Relaxed structures from a DFT study of the aqueous cleavage of the Si-O bond of Si(OH)3-OSiH3 (a cluster model of SiO2) by OH⁻ with N(CH3)4⁺; 3 further explicit waters, its parts already together

They can include metastable forms and fragments. Learned potentials proposed many of the starting structures.

The reactants' complex (4 C, 25 H, 1 N, 8 O and 2 Si atoms, singlet), relaxed in B3LYP-D4 in a continuum of water:
40
pbc="F F F"
O 3.251 1.758 0.217
Si 1.606 1.846 0.052
O 1.327 3.471 0.048
O 1.018 1.075 -1.206
O 0.954 1.234 1.455
Si 1.354 0.693 2.945
O 2.112 -1.19 -1.873
C -1.601 -1.686 -1.352
N -1.657 -1.604 0.144
C -2.038 -0.213 0.555
C -2.678 -2.574 0.659
C -0.313 -1.946 0.713
O -1.181 4.122 -0.881
O -1.164 1.859 -2.372
O 3.975 -0.902 0.099
H 3.609 0.838 0.206
H 0.438 3.762 -0.269
H 1.667 -0.303 -1.656
H 2.056 1.742 3.728
H 0.108 0.314 3.653
H 2.238 -0.499 2.854
H 2.527 -1.065 -2.739
H -2.588 -1.426 -1.751
H -0.845 -0.981 -1.711
H -1.332 -2.711 -1.634
H -1.281 0.48 0.175
H -3.022 0.017 0.13
H -2.073 -0.172 1.65
H -2.383 -3.584 0.353
H -3.653 -2.314 0.23
H -2.709 -2.498 1.752
H -0.381 -1.906 1.806
H -0.045 -2.957 0.386
H 0.415 -1.217 0.345
H -1.281 3.337 -1.483
H -1.186 4.894 -1.466
H -0.325 1.512 -1.916
H -1.866 1.241 -2.12
H 3.325 -1.12 -0.619
H 3.62 -1.326 0.896

The products' complex (4 C, 25 H, 1 N, 8 O and 2 Si atoms, singlet), relaxed in B3LYP-D4 in a continuum of water:
40
pbc="F F F"
O 1.191 1.553 0.263
Si 1.585 2.042 -1.237
O 3.021 1.4 -1.695
O 0.463 1.717 -2.378
O 1.933 -0.789 1.018
Si 1.576 -1.399 2.471
O 1.54 -2.204 -1.163
C -1.522 -0.967 -0.173
N -2.471 0.006 0.459
C -2.604 1.213 -0.421
C -1.94 0.422 1.798
C -3.812 -0.64 0.632
O 1.612 3.69 -1.257
O 0.337 -0.848 -3.166
O 4.301 -0.122 0.123
H 1.456 0.619 0.575
H 3.552 0.889 -1.026
H 0.387 0.773 -2.682
H 0.506 -2.441 2.407
H 1.089 -0.353 3.422
H 2.757 -2.045 3.121
H 2.419 -2.508 -1.431
H -1.922 -1.257 -1.151
H -0.551 -0.478 -0.288
H -1.432 -1.842 0.48
H -3.295 1.917 0.057
H -2.994 0.892 -1.394
H -1.614 1.665 -0.54
H -1.839 -0.472 2.425
H -0.965 0.898 1.651
H -2.647 1.128 2.249
H -4.183 -0.94 -0.355
H -3.695 -1.517 1.28
H -4.492 0.087 1.091
H 2.155 4.134 -0.59
H 1.691 -1.669 -0.323
H 0.769 -1.36 -2.429
H -0.58 -1.159 -3.184
H 3.444 -0.417 0.564
H 4.778 0.384 0.798

An intermediate (4 C, 25 H, 1 N, 8 O and 2 Si atoms, singlet), relaxed in B3LYP-D4 in a continuum of water:
40
pbc="F F F"
O -1.101 -0.152 -1.86
Si -0.585 1.466 -1.769
O -0.472 2.265 -0.271
O -0.165 2.302 -3.18
O 1.09 0.918 -1.603
Si 2.472 1.065 -2.438
O -2.998 -1.67 -0.612
C -0.148 -0.988 1.641
N 1.308 -1.343 1.605
C 1.654 -2.159 2.814
C 1.6 -2.136 0.366
C 2.128 -0.087 1.598
O -2.287 1.932 -1.886
O -4.182 0.856 -0.266
O -2.419 1.905 1.681
H -0.338 -0.746 -1.868
H 0.419 2.197 0.101
H -0.923 2.712 -3.619
H 2.38 0.504 -3.815
H 3.537 0.312 -1.72
H 2.931 2.478 -2.558
H -2.592 -2.001 0.203
H -0.731 -1.916 1.654
H -0.387 -0.401 0.75
H -0.342 -0.401 2.546
H 2.721 -2.408 2.772
H 1.435 -1.565 3.709
H 1.047 -3.071 2.803
H 2.664 -2.398 0.364
H 0.982 -3.041 0.38
H 1.358 -1.518 -0.505
H 1.899 0.483 2.506
H 1.866 0.489 0.703
H 3.188 -0.365 1.577
H -2.423 2.878 -1.741
H -2.293 -1.127 -1.045
H -3.943 -0.095 -0.279
H -3.522 1.253 -0.895
H -3.132 1.519 1.128
H -1.697 2.054 1.029
